Relaxed structures from a DFT study of an O vacancy near the interface of amorphous Al2O3 on amorphous InGa3Zn2O8

They can include metastable forms and reference structures, such as a clean host or a free molecule. Learned potentials proposed many of the starting structures, and made any amorphous part.

A periodic cell (Al52Ga30In10O157Zn20), relaxed in r2SCAN:
269
Lattice="11 0 0 0 11 0 0 0 25.3497" pbc="T T T"
Ga 8.403 4.037 0.2
In 2.653 3.662 0.283
O 5.483 6.999 0.619
O 7.286 9.35 0.614
Zn 7.198 0.297 0.685
Zn 3.563 0.67 0.717
Ga 9.194 9 0.862
Ga 5.513 5.103 0.991
Ga 3.485 7.149 1.004
O 8.904 5.598 1.113
O 5.707 3.141 1.166
O 3.623 5.269 1.182
O 1.588 7.56 1.225
O 0.173 1.086 1.395
Zn 10.93 3.006 1.412
O 8.982 2.913 1.521
In 10.969 6.199 1.5
O 3.264 10.097 1.729
O 2.899 2.241 1.754
Zn 1.446 9.455 1.835
O 8.869 10.575 2.092
O 6.095 0.41 2.292
O 9.797 7.763 2.446
O 0.385 4.454 2.621
Ga 6.032 2.174 2.668
O 3.936 7.759 2.746
O 5.961 5.486 2.817
Zn 8.281 6.378 2.833
Ga 10.259 0.435 2.913
Zn 8.88 3.655 3.274
O 7.232 7.946 3.254
Ga 5.589 7.269 3.402
Ga 3.844 9.927 3.446
In 7.233 9.996 3.42
O 0.356 9.903 3.461
Ga 2.811 2.07 3.552
O 7.324 2.538 3.905
O 4.626 2.616 3.906
O 0.919 6.769 3.926
Zn 4.701 4.634 3.952
Ga 10.672 8.144 4.006
O 2.879 0.389 4.165
O 10.008 1.824 4.157
Ga 1.178 4.851 4.208
O 8.747 5.216 4.335
Zn 2.784 7.15 4.297
O 5.381 9.728 4.418
O 1.702 2.943 4.686
O 3.033 5.213 4.725
O 8.553 10.673 4.944
O 2.884 8.95 4.988
Zn 1.523 10.391 5.04
Ga 8.3 1.521 5.136
O 5.017 7.211 5.191
Ga 5.445 2.51 5.612
O 5.888 4.302 5.657
O 10.111 8.091 5.724
Zn 10.764 2.82 5.812
O 0.487 4.696 5.95
Ga 4.512 8.867 5.982
O 6.624 1.204 6.084
In 7.831 4.96 6.208
O 8.805 2.831 6.442
Zn 4.795 5.868 6.471
In 2.409 3.89 6.629
Zn 10.732 6.356 6.652
In 9.092 9.632 6.705
O 0.563 10.361 6.658
O 4.028 2.464 6.798
O 4.479 10.467 7.001
O 7.073 9.212 7.252
Ga 6.261 10.844 7.307
O 0.968 2.42 7.468
O 9.147 5.792 7.503
O 1.323 7.091 7.508
Zn 1.618 0.579 7.728
O 6.312 6.047 7.68
Ga 0.832 8.797 7.716
O 3.632 5.114 7.808
O 4.188 8.075 7.809
O 8.913 0.296 8.074
In 8.06 2.209 8.43
Ga 4.476 1.945 8.503
O 10.115 8.923 8.502
O 6.144 1.152 8.682
Zn 2.876 6.75 8.719
Ga 3.855 9.808 8.716
In 6.182 7.856 8.792
O 2.002 9.613 8.847
O 3.182 0.769 8.961
O 7.134 3.985 9.024
Ga 5.465 4.858 8.963
Ga 0.371 2.72 9.224
Zn 8.783 5.117 9.25
O 9.646 3.224 9.509
O 4.544 3.32 9.71
O 5.458 9.691 9.687
O 0.235 0.903 9.805
O 1.633 3.957 9.796
Ga 9.616 10.91 9.776
Ga 9.52 7.916 9.915
O 4.88 6.323 9.987
O 7.79 7.356 10.005
Zn 1.882 0.062 10.375
O 10.073 6.232 10.354
Zn 6.326 0.22 10.554
O 8.217 0.968 10.563
O 2.112 6.964 10.621
Ga 3.093 3.371 10.828
O 9.828 9.468 11.008
In 0.774 5.421 11.143
O 2.98 9.823 11.304
O 2.476 1.788 11.55
In 9.146 2.562 11.633
Zn 7.877 6.308 11.73
Ga 4.465 6.381 11.781
Ga 2.214 8.309 11.911
O 5.335 1.022 12.039
O 0.004 3.526 11.956
O 3.518 4.706 12.05
O 8.244 4.45 12.129
O 6.116 6.881 12.432
Zn 3.681 0.19 12.494
O 10.311 1.1 12.835
Ga 1.091 1.579 12.806
Ga 9.878 9.099 12.848
O 3.526 7.498 12.98
O 8.543 7.814 12.985
O 0.663 8.34 13.019
O 0.619 5.652 13.27
Ga 6.197 1.861 13.385
O 1.983 0.089 13.5
Ga 6.78 8.237 13.534
O 8.04 2.111 13.615
O 6.003 3.677 13.639
Al 0.067 4.054 13.665
Zn 4.127 4.136 13.756
Al 7.842 4.08 13.813
O 6.619 10.035 13.763
O 1.308 2.873 14.073
Al 0.728 7.054 14.278
O 9.738 10.026 14.428
Ga 9.47 0.943 14.578
O 9.57 4.018 14.586
O 7.534 5.597 14.778
Al 3.778 7.513 14.824
O 4.244 5.71 15.004
O 5.551 1.359 15.102
O 5.809 7.62 15.081
O 3.396 9.319 15.084
Al 2.037 10.494 15.133
O 2.127 6.784 15.256
Al 6.524 10.846 15.297
O 10.378 7.288 15.353
O 3.336 3.427 15.495
Al 5.917 5.793 15.601
Al 8.808 6.497 15.719
Al 1.487 2.509 15.843
O 8.115 0.36 15.916
O 10.585 1.897 15.881
Al 2.604 5.125 15.868
Al 9.99 9.014 15.941
O 2.348 0.969 16.042
O 0.712 9.697 16.045
O 0.906 4.277 16.14
O 8.31 8.222 16.078
Al 4.84 2.69 16.153
Al 9.889 3.555 16.381
O 5.875 4.121 16.453
O 5.789 9.819 16.499
Al 6.635 8.225 16.721
Al 4.12 9.394 16.719
O 8.175 2.854 16.935
O 9.062 5.171 16.911
O 4.129 7.674 16.975
O 6.761 6.375 17.153
Al 7.396 4.404 17.33
Al 8.081 1.199 17.484
O 2.737 5.319 17.611
O 4.428 1.939 17.657
O 2.97 10.216 17.653
O 1.648 2.529 17.826
Al 1.22 9.653 17.777
Al 2.794 1.041 17.931
Al 2.967 7.002 18.109
O 10.278 9.132 18.097
O 10.396 3.452 18.21
Al 1.267 4.353 18.192
O 1.494 7.964 18.165
O 6.66 0.59 18.346
O 6.953 8.542 18.45
O 9.469 0.827 18.523
O 0.99 0.221 18.639
Al 0.037 1.821 18.611
O 0.204 5.736 18.553
Al 9.558 5.039 18.925
Al 7.352 6.838 18.898
Al 10.839 7.446 18.869
O 7.615 4.759 19.051
O 9.092 6.852 19.064
Al 5.262 1.525 19.201
Al 6.505 10.042 19.412
Al 9.58 10.25 19.366
O 4.838 9.358 19.642
O 3.537 0.93 19.676
O 3.571 6.836 19.736
O 1.909 4.292 20.011
O 6.066 6.424 20.042
O 6.121 2.877 20.099
O 8.094 10.042 20.256
O 0.556 1.914 20.352
Al 1.096 0.164 20.528
Al 6.261 4.687 20.465
O 5.847 0.432 20.646
O 0.292 7.525 20.575
Al 5.023 7.817 20.6
O 2.205 9.746 20.558
O 9.876 4.635 20.658
Al 3.039 5.487 20.715
Al 3.88 10.453 20.687
O 10.555 10.323 20.805
O 4.473 4.569 21.247
Al 1.333 3.17 21.27
Al 6.698 1.795 21.447
Al 0.133 5.874 21.375
Al 1.849 8.137 21.449
O 6.379 8.532 21.573
O 1.922 6.28 21.831
O 3.705 8.228 21.838
Al 7.75 9.47 21.911
O 8.381 2.234 22.023
O 7.303 4.808 21.979
Al 8.94 4.054 22.092
O 2.762 2.53 22.174
O 1.157 0.308 22.353
Al 4.27 3.392 22.544
O 0.557 4.201 22.459
O 3.974 10.979 22.506
Al 10.777 10.06 22.591
O 9.909 6.131 22.68
O 5.735 2.418 22.787
O 9.244 8.999 22.771
O 7.208 10.956 22.916
Al 2.58 0.969 23.033
O 0.933 8.689 22.96
O 5.169 6.313 23.241
Al 6.745 5.725 23.411
Al 4.294 7.77 23.398
Al 8.507 1.182 23.5
Al 5.435 10.727 23.52
Al 9.44 7.491 23.758
O 10.079 0.41 23.891
O 9.331 3.993 23.91
Al 10.868 4.985 23.905
O 7.689 7.104 24.092
O 5.36 9.05 24.082
O 4.196 3.492 24.307
O 3.006 7.675 24.579
O 2.066 1.232 24.697
Al 5.82 2.582 24.704
O 10.978 6.772 24.695
Al 1.277 8.135 24.681
O 7.568 1.843 24.837
O 6.7 4.525 24.797
O 5.15 0.829 24.895
Al 0.478 0.451 25.112
Al 6.505 8.103 25.068
O 0.699 4.243 25.326
O 0.878 9.771 25.334

A periodic cell (Al52Ga30In10O157Zn20, charge +2), relaxed in HSE06:
269
Lattice="11 0 0 0 11 0 0 0 25.3497" pbc="T T T"
Ga 8.35 4.218 0.343
O 7.762 9.43 0.268
O 5.477 7.09 0.355
O 10.934 9.799 0.358
In 2.699 3.712 0.518
Zn 7.311 0.386 0.644
Zn 3.525 0.549 0.679
Ga 5.53 5.229 1.03
O 8.992 5.744 1.15
Ga 3.407 7.194 1.073
O 5.693 3.24 1.2
O 3.677 5.339 1.25
Ga 9.358 9.335 1.174
Zn 10.899 2.976 1.538
In 0.034 6.291 1.451
O 1.64 7.546 1.484
O 8.968 3.06 1.596
O 0.276 1.11 1.707
O 3.042 2.129 1.734
Zn 1.337 9.432 1.664
O 3.172 9.977 1.676
O 6.119 0.397 2.21
O 8.824 10.771 2.243
O 0.797 4.512 2.307
O 9.836 7.93 2.305
Ga 5.955 2.153 2.631
O 6.022 5.646 2.799
Zn 8.252 6.472 2.845
O 4.01 7.765 2.757
O 7.237 8.121 3.02
Ga 10.278 0.495 3.151
Zn 8.72 3.654 3.385
Ga 3.766 9.806 3.395
Ga 2.839 1.99 3.525
Ga 5.65 7.424 3.523
O 0.316 9.919 3.547
In 7.177 10.134 3.539
O 7.25 2.467 3.9
O 4.609 2.645 3.878
Zn 4.75 4.7 3.92
O 0.724 6.717 3.912
Ga 10.625 8.199 3.993
O 2.912 0.313 4.144
Ga 1.217 4.784 4.084
Zn 2.626 7.135 4.127
O 9.934 1.938 4.296
O 8.65 5.283 4.33
O 5.336 9.598 4.337
O 1.737 2.943 4.579
O 3.023 5.273 4.581
O 2.869 8.848 4.956
O 8.571 10.726 4.982
Zn 1.567 10.341 5.076
Ga 8.218 1.55 5.226
O 5.191 7.191 5.291
Ga 5.409 2.51 5.578
O 5.859 4.303 5.621
O 9.916 8.084 5.64
O 0.444 4.684 5.801
O 6.513 1.123 6.012
Zn 10.591 2.928 5.957
Ga 4.469 8.788 5.995
In 7.746 5.027 6.229
O 8.635 2.881 6.518
In 2.342 3.857 6.532
Zn 4.728 5.822 6.519
Zn 10.686 6.369 6.514
O 3.987 2.475 6.746
In 9.052 9.636 6.733
O 0.554 10.337 6.661
O 4.435 10.407 6.957
O 7.045 9.217 7.25
Ga 6.195 10.829 7.33
O 1.217 7.128 7.439
O 0.906 2.467 7.457
O 9.157 5.747 7.462
O 3.426 5.13 7.702
O 6.276 5.965 7.721
Zn 1.506 0.602 7.76
O 4.153 8.035 7.822
Ga 0.79 8.815 7.769
O 8.899 0.322 8.076
Ga 4.421 1.971 8.449
In 8.044 2.216 8.53
O 10.069 8.95 8.518
O 6.106 1.197 8.638
Zn 2.747 6.713 8.65
Ga 3.815 9.794 8.684
In 6.147 7.847 8.782
O 3.147 0.774 8.895
O 1.983 9.592 8.883
Ga 5.588 4.845 9.104
Ga 0.393 2.74 9.249
O 7.206 3.991 9.223
Zn 8.859 5.116 9.236
O 9.677 3.226 9.532
O 4.509 3.359 9.637
O 5.451 9.735 9.6
O 0.262 0.896 9.742
O 1.618 3.984 9.837
Ga 9.622 10.93 9.773
Ga 9.468 7.955 9.941
O 4.917 6.313 10.006
O 7.747 7.393 10.002
Zn 1.924 0.092 10.376
O 10.034 6.275 10.383
Zn 6.314 0.246 10.524
O 8.228 1.009 10.552
O 2.053 6.958 10.569
Ga 3.099 3.407 10.818
O 9.807 9.498 11.021
In 0.727 5.444 11.155
O 2.998 9.821 11.296
O 2.484 1.81 11.522
In 9.158 2.593 11.659
Zn 7.888 6.324 11.738
Ga 4.515 6.366 11.787
Ga 2.205 8.3 11.84
O 5.379 1.035 12.04
O 10.997 3.56 11.981
O 3.596 4.695 12.046
O 8.252 4.466 12.159
Zn 3.734 0.18 12.465
O 6.132 6.891 12.475
O 10.355 1.121 12.836
Ga 1.133 1.595 12.814
O 3.517 7.484 12.912
Ga 9.901 9.101 12.858
O 8.56 7.827 12.995
O 0.684 8.342 12.993
O 0.667 5.666 13.279
Ga 6.239 1.857 13.398
O 2.061 0.122 13.491
O 8.079 2.125 13.618
Ga 6.81 8.248 13.564
O 6.027 3.662 13.679
Al 0.098 4.077 13.685
Zn 4.155 4.132 13.766
Al 7.849 4.093 13.829
O 6.617 10.038 13.78
O 1.343 2.894 14.07
Al 0.772 7.075 14.274
O 9.768 10.033 14.438
Ga 9.508 0.944 14.567
O 9.593 4.064 14.605
Al 3.79 7.5 14.704
O 7.532 5.606 14.801
O 4.259 5.727 15.001
O 5.576 1.363 15.11
O 5.782 7.638 15.104
O 3.449 9.275 15.074
Al 2.12 10.504 15.1
O 2.172 6.813 15.263
O 10.409 7.29 15.335
Al 6.543 10.85 15.308
O 3.371 3.447 15.508
Al 5.919 5.828 15.623
Al 8.839 6.503 15.676
Al 1.558 2.542 15.829
O 8.132 0.392 15.892
O 10.615 1.921 15.877
Al 2.662 5.163 15.906
Al 10.03 9.003 15.941
O 2.396 0.98 16.034
O 8.318 8.209 16.031
O 0.8 9.676 15.963
Al 4.882 2.712 16.143
O 0.98 4.305 16.132
Al 9.878 3.551 16.363
O 5.877 4.16 16.463
O 5.83 9.819 16.522
Al 6.674 8.23 16.732
Al 4.175 9.321 16.692
O 8.18 2.896 16.94
O 9.056 5.199 16.915
O 6.76 6.407 17.181
O 4.212 7.677 17.206
Al 7.388 4.449 17.323
Al 8.107 1.232 17.444
O 3.087 10.222 17.628
O 4.478 1.995 17.665
O 2.762 5.326 17.675
Al 1.327 9.662 17.657
O 1.703 2.552 17.824
Al 2.871 1.052 17.892
O 10.264 9.101 17.918
Al 1.222 4.372 18.103
O 10.444 3.462 18.151
Al 2.966 6.999 18.221
O 1.523 8.018 18.173
O 6.693 0.637 18.322
O 9.53 0.818 18.417
O 0.188 5.782 18.389
O 1.067 0.205 18.511
Al 0.087 1.806 18.497
O 7.024 8.59 18.455
Al 9.559 5.105 18.806
Al 10.883 7.458 18.83
Al 7.341 6.856 18.918
O 7.592 4.828 19.044
O 9.109 6.91 19.106
Al 5.316 1.609 19.207
Al 9.622 10.222 19.187
Al 6.585 10.105 19.358
O 3.582 0.933 19.651
O 3.15 6.859 19.977
O 6.027 6.425 20.095
O 6.174 2.902 20.181
O 1.687 4.359 20.172
O 5.235 9.232 20.199
O 8.17 10.228 20.201
O 0.562 1.788 20.263
Al 1.205 0.074 20.358
O 9.881 4.647 20.482
Al 6.309 4.671 20.496
O 0.522 7.33 20.515
O 2.434 9.748 20.471
O 10.756 9.998 20.488
O 5.826 0.512 20.592
Al 4.079 10.529 20.723
Al 2.959 5.385 20.878
Al 2.204 8.07 21.103
Al 5.474 7.716 21.203
Al 1.202 3.028 21.266
O 4.383 4.481 21.345
Al 0.14 5.738 21.273
Al 6.74 1.756 21.59
O 7.255 8.195 21.758
Al 7.913 9.837 21.886
Al 9.061 4.226 22.002
O 7.355 4.885 22.004
O 3.825 8.178 22.009
O 8.406 2.425 22.07
O 1.047 0.121 22.223
O 1.882 5.979 22.218
Al 0.029 9.657 22.231
O 2.572 2.423 22.294
O 0.157 3.938 22.378
O 9.775 6.147 22.439
O 3.946 0 22.525
Al 4.139 3.258 22.603
O 7.031 0.091 22.743
Al 8.705 7.5 22.659
O 1.167 8.435 22.741
O 9.387 9.169 22.687
O 5.664 2.412 22.842
O 5.398 6.583 22.844
Al 2.411 0.761 23.063
Al 6.739 5.71 23.448
Al 5.418 10.849 23.529
Al 4.393 7.793 23.612
Al 1.55 7.002 23.676
Al 8.816 2.041 23.769
O 9.277 3.88 24.045
Al 0.024 4.381 24.064
O 7.746 7.062 24.083
O 5.487 9.136 24.076
O 10.068 1.028 24.266
O 4.122 3.524 24.354
O 3.022 7.372 24.567
O 1.985 0.62 24.736
O 0.502 5.979 24.652
Al 5.729 2.605 24.763
O 5.133 0.852 24.945
O 7.469 2.004 24.889
O 6.675 4.651 24.866
Al 6.699 8.187 25.032
O 0.837 3.321 25.151
Al 0.303 0.526 25.346

A periodic cell (Al52Ga30In10O157Zn20, charge +1, net moment 1 μB), relaxed in HSE06:
269
Lattice="11 0 0 0 11 0 0 0 25.3497" pbc="T T T"
Ga 8.454 4.083 0.178
O 7.813 9.395 0.223
O 0.244 9.825 0.213
In 2.583 3.893 0.384
Zn 7.43 0.308 0.684
Zn 3.589 0.696 0.662
O 5.643 7.185 0.704
Ga 3.515 7.348 0.933
Ga 9.524 9.132 0.944
Ga 5.561 5.225 0.952
O 9.069 5.636 1.05
O 1.538 7.679 0.983
O 3.711 5.478 1.099
O 5.751 3.186 1.179
In 0.13 6.181 1.364
O 9.001 2.97 1.532
Zn 10.952 2.859 1.575
O 0.276 0.925 1.678
O 2.917 2.289 1.665
O 3.228 10.105 1.682
Zn 1.353 10.096 1.89
O 8.931 10.572 2.13
O 6.229 0.371 2.209
O 9.916 7.84 2.285
O 0.746 4.407 2.384
Ga 6.04 2.127 2.612
Zn 8.359 6.449 2.734
O 3.951 7.833 2.712
O 6.004 5.52 2.778
O 7.27 8.02 3.094
Ga 10.194 0.412 3.176
Zn 8.742 3.672 3.274
Ga 5.636 7.299 3.307
Ga 3.82 9.842 3.394
Ga 2.836 2.041 3.469
In 7.254 10.03 3.48
O 0.338 9.908 3.601
O 0.937 6.726 3.723
O 7.299 2.478 3.895
O 4.648 2.564 3.856
Zn 4.783 4.607 3.917
Ga 10.738 8.121 3.936
O 2.835 0.34 4.051
Ga 1.273 4.794 4.093
O 9.983 1.925 4.246
Zn 2.792 7.133 4.224
O 8.7 5.267 4.269
O 5.382 9.738 4.351
O 1.783 2.947 4.624
O 3.091 5.232 4.637
O 8.662 10.725 4.899
O 2.921 8.905 4.968
O 5.124 7.214 5.121
Zn 1.606 10.363 5.123
Ga 8.279 1.56 5.198
Ga 5.45 2.468 5.574
O 5.896 4.267 5.615
O 10.07 8.053 5.612
O 0.522 4.731 5.816
Zn 10.672 2.949 5.901
Ga 4.573 8.844 5.933
O 6.615 1.146 6.057
In 7.796 5.008 6.174
Zn 4.791 5.884 6.42
O 8.726 2.877 6.488
In 2.422 3.87 6.555
Zn 10.743 6.365 6.604
O 4.032 2.451 6.749
In 9.138 9.612 6.685
O 0.594 10.318 6.706
O 4.518 10.44 6.949
O 7.116 9.203 7.198
O 9.175 5.732 7.443
Ga 6.285 10.822 7.351
O 0.935 2.502 7.464
O 1.326 7.085 7.483
O 6.307 6.021 7.641
O 3.617 5.104 7.731
O 4.222 8.051 7.746
Zn 1.476 0.628 7.801
Ga 0.861 8.775 7.798
O 8.894 0.292 8.066
Ga 4.442 1.936 8.46
In 8.042 2.229 8.487
O 10.109 8.87 8.464
Ga 3.859 9.792 8.637
O 6.128 1.177 8.664
Zn 2.881 6.718 8.705
In 6.185 7.837 8.753
O 3.155 0.742 8.884
O 2.048 9.528 8.931
Ga 5.455 4.848 8.952
O 7.122 4.003 9.069
Zn 8.775 5.148 9.223
Ga 0.367 2.763 9.252
O 9.64 3.231 9.523
O 5.487 9.718 9.581
O 0.276 0.888 9.704
O 4.491 3.314 9.657
O 1.625 3.973 9.838
Ga 9.61 10.953 9.777
Ga 9.492 7.927 9.913
O 4.86 6.317 9.954
O 7.78 7.31 9.954
O 10.081 6.255 10.329
Zn 1.957 0.074 10.39
O 8.219 1.014 10.549
Zn 6.291 0.249 10.555
O 2.139 6.935 10.642
Ga 3.089 3.364 10.843
O 9.793 9.49 10.979
In 0.748 5.438 11.159
O 2.998 9.818 11.366
O 2.449 1.778 11.55
In 9.13 2.595 11.668
Zn 7.829 6.317 11.745
Ga 4.431 6.38 11.762
Ga 2.216 8.298 11.921
O 10.971 3.555 11.965
O 3.569 4.679 12.049
O 5.337 1.02 12.07
O 8.212 4.462 12.158
O 6.072 6.921 12.407
Zn 3.706 0.145 12.576
O 10.315 1.123 12.846
Ga 9.857 9.101 12.832
Ga 1.103 1.561 12.854
O 8.495 7.855 12.948
O 3.499 7.466 13.001
O 0.635 8.326 12.99
O 0.629 5.644 13.27
Ga 6.195 1.861 13.424
Ga 6.739 8.243 13.548
O 1.992 0.085 13.55
O 8.039 2.114 13.62
O 6.003 3.669 13.694
Al 0.05 4.058 13.679
Al 7.832 4.09 13.846
Zn 4.133 4.159 13.787
O 6.56 10.033 13.801
O 1.288 2.88 14.09
Al 0.72 7.05 14.264
O 9.724 10.036 14.409
Ga 9.455 0.963 14.591
O 9.557 4.039 14.606
O 7.515 5.603 14.806
Al 3.753 7.494 14.851
O 4.23 5.707 15.047
O 5.529 1.361 15.128
O 5.803 7.609 15.109
O 3.385 9.301 15.102
Al 2.026 10.477 15.183
O 2.099 6.772 15.267
O 10.345 7.284 15.3
Al 6.492 10.844 15.333
O 3.314 3.436 15.513
Al 5.904 5.783 15.647
Al 8.798 6.488 15.739
O 8.091 0.375 15.913
O 10.56 1.918 15.908
Al 1.454 2.519 15.865
Al 2.569 5.12 15.898
Al 9.975 8.994 15.888
O 2.301 0.972 16.06
O 8.311 8.22 16.096
O 0.682 9.657 16.058
Al 4.821 2.705 16.177
O 0.863 4.282 16.161
Al 9.898 3.598 16.418
O 5.872 4.121 16.506
O 5.771 9.802 16.535
Al 6.636 8.212 16.734
Al 4.101 9.364 16.744
O 9.066 5.198 16.944
O 8.185 2.88 16.952
O 4.092 7.649 16.994
O 6.764 6.368 17.189
Al 7.412 4.42 17.371
Al 8.067 1.223 17.475
O 2.697 5.317 17.634
O 2.922 10.196 17.631
O 4.377 1.937 17.66
O 1.611 2.532 17.827
Al 1.169 9.614 17.798
Al 2.744 1.023 17.925
Al 2.944 6.985 18.148
O 10.29 9.107 18.175
O 6.632 0.627 18.325
O 10.377 3.479 18.288
Al 1.257 4.35 18.259
O 1.483 7.953 18.266
O 9.45 0.826 18.504
O 6.939 8.529 18.46
O 0.969 0.207 18.62
Al 0.012 1.818 18.585
O 0.211 5.73 18.681
Al 7.354 6.835 18.931
Al 10.843 7.441 19.017
O 7.628 4.747 19.107
Al 9.566 5.065 19.059
O 9.085 6.863 19.142
Al 5.209 1.538 19.193
Al 6.469 10.062 19.345
Al 9.554 10.258 19.357
O 4.815 9.349 19.605
O 3.483 0.917 19.668
O 3.584 6.804 19.76
O 2.008 4.236 20.028
O 6.049 2.879 20.129
O 6.062 6.414 20.07
O 8.043 10.075 20.215
O 0.555 1.903 20.305
Al 1.074 0.155 20.493
Al 6.221 4.678 20.501
O 5.779 0.424 20.604
Al 5.004 7.818 20.571
O 2.185 9.743 20.608
O 0.273 7.514 20.743
Al 3.874 10.446 20.666
Al 3.048 5.482 20.772
O 10.52 10.338 20.796
O 9.814 4.81 20.858
Al 1.44 3.063 21.224
O 4.469 4.583 21.371
Al 6.626 1.758 21.455
Al 1.847 8.144 21.525
O 6.34 8.534 21.584
Al 0.188 5.872 21.675
O 3.716 8.244 21.837
O 8.321 2.25 21.945
O 1.975 6.285 21.905
Al 7.679 9.54 21.859
O 7.248 4.823 22.03
Al 8.838 3.998 22.087
O 2.788 2.426 22.249
O 1.094 0.379 22.298
O 0.621 4.059 22.392
O 4.002 10.923 22.488
Al 4.235 3.367 22.633
Al 10.72 10.163 22.584
O 9.179 9.075 22.715
O 7.173 0.072 22.808
O 5.714 2.41 22.833
Al 2.569 0.814 23.037
O 10.287 6.247 23.147
O 0.926 8.826 23.089
Al 8.475 1.261 23.45
Al 6.676 5.759 23.426
O 5.119 6.403 23.419
Al 4.411 7.957 23.389
Al 5.464 10.824 23.509
Al 9.346 7.569 23.62
O 10.001 0.444 23.847
O 9.313 3.861 23.849
Al 0.087 4.082 24.029
O 7.69 7.106 24.011
O 5.553 9.164 24.088
O 4.144 3.479 24.393
O 3.163 8.174 24.616
O 2.118 0.509 24.693
O 7.575 1.871 24.833
Al 5.791 2.581 24.758
O 6.74 4.609 24.84
Al 1.439 8.606 24.774
O 5.174 0.854 24.909
O 0.482 2.597 24.982
Al 6.669 8.182 25.042
Al 0.377 0.778 25.118
O 1.015 5.111 25.096
